Relaxed surfaces of WTa (Cmmm)

Miller indices refer to the conventional cell with roughly a = 3.2 Å, b = 13.8 Å, c = 4.5 Å. A slab's termination, or an adsorbate's site, needn't be the most stable one. Unless it was free, the lattice is the bulk crystal's, which may come from another functional.

A (010) slab (6 Ta and 6 W atoms), relaxed in r2SCAN with the first 4 atoms held:
12
Lattice="3.2256 0 0 0 4.5678 0 0 0 26.3649" pbc="T T F"
W 0 0 12.066
Ta 1.613 2.284 12.066
Ta 1.613 0 14.299
W 0 2.284 14.404
Ta 0 0 7.478
W 1.613 2.284 7.644
W 0 2.284 9.736
Ta 1.613 0 9.809
W 1.613 2.284 16.606
Ta 0 0 16.677
W 1.613 0 18.857
Ta 0 2.284 18.87

A (010) slab (6 Ta and 6 W atoms), relaxed in r2SCAN:
12
Lattice="3.2256 0 0 0 4.5678 0 0 0 26.4243" pbc="T T F"
Ta 1.613 0 7.555
W 0 2.284 7.553
W 0 0 9.767
Ta 1.613 2.284 9.786
Ta 1.613 0 12.03
W 0 2.284 12.118
W 1.613 2.284 14.306
Ta 0 0 14.394
Ta 0 2.284 16.638
W 1.613 0 16.657
Ta 0 0 18.87
W 1.613 2.284 18.871

A (001) slab (9 Ta and 9 W atoms), relaxed in r2SCAN with the first 6 atoms held:
18
Lattice="3.2256 0 0 -1.6128 6.8488 0 0 0 26.3194" pbc="T T F"
Ta 1.613 0 12.018
W 0 2.338 12.018
W 1.613 4.511 12.018
W 0 0 14.302
Ta 1.613 2.233 14.302
Ta 0 4.616 14.302
Ta 1.613 0 7.486
W -0.001 2.365 7.518
W 1.613 4.483 7.518
W 0 0 9.71
Ta 1.613 2.24 9.73
Ta 0 4.609 9.73
Ta 1.613 0 16.571
W 0 2.329 16.607
W 1.613 4.52 16.607
W 0 0 18.793
Ta 1.613 2.203 18.831
Ta 0 4.646 18.831

A (131) slab (15 Ta and 15 W atoms), relaxed in r2SCAN:
30
Lattice="5.5919 0 0 -2.8009 7.9074 0 0 0 24.0834" pbc="T T F"
W 1.88 1.314 7.53
Ta 4.657 1.312 7.539
Ta 2.787 3.87 7.489
W 0.918 6.532 7.535
Ta -1.862 6.636 7.54
W 0.001 4.04 7.586
Ta 0.935 2.597 9.738
W -0.935 5.231 9.733
W 0.008 0 9.753
W 3.723 2.673 9.773
Ta 1.868 5.309 9.774
Ta -0.003 7.904 9.758
Ta 4.662 1.276 12.02
W 2.799 3.909 12.018
Ta -1.866 6.59 12.042
W 0.93 6.59 12.042
W 1.863 1.364 12.065
Ta -0.001 3.998 12.063
W 0.938 2.6 14.311
Ta 3.727 2.676 14.345
W -0.938 5.274 14.33
Ta 1.863 5.277 14.326
Ta -0.007 7.872 14.309
W 0.005 0.042 14.35
W 4.661 1.233 16.497
Ta 0.004 3.962 16.544
Ta -1.869 6.545 16.543
W 0.942 6.649 16.549
Ta 1.875 1.403 16.594
W 2.782 3.959 16.554

A (151) slab (18 Ta and 18 W atoms), relaxed in r2SCAN:
36
Lattice="5.5919 0 0 -0.9402 9.5025 0 0 0 25.7373" pbc="T T F"
Ta -0.098 8.878 7.673
W 2.71 8.87 7.695
W 1.834 1.846 8.202
Ta 4.618 1.849 8.194
Ta 2.744 4.322 8.704
W -0.052 4.435 8.832
W 0.94 6.88 9.325
Ta 3.749 6.949 9.367
W 5.591 -0.001 10.047
Ta 1.855 9.493 10.06
Ta 0.932 2.539 10.631
W 3.715 2.603 10.681
W 4.65 5.087 11.224
Ta 1.855 5.159 11.286
Ta -0.008 7.672 11.933
W 2.791 7.665 11.927
Ta 4.66 0.692 12.541
W 1.861 0.763 12.601
W 2.801 3.26 13.136
Ta 0.002 3.331 13.196
W 0.93 5.86 13.811
Ta 3.73 5.853 13.804
Ta 1.866 8.366 14.451
W 4.663 8.438 14.514
W 0.946 1.42 15.056
Ta 3.73 1.484 15.106
Ta 1.867 4.033 15.677
W 4.662 4.024 15.69
Ta -0.028 6.576 16.37
W 2.781 6.645 16.412
W 3.773 9.09 16.905
Ta 0.978 9.204 17.034
Ta 0.044 2.174 17.543
W 2.828 2.177 17.535
W 1.011 4.655 18.043
Ta 3.819 4.647 18.064
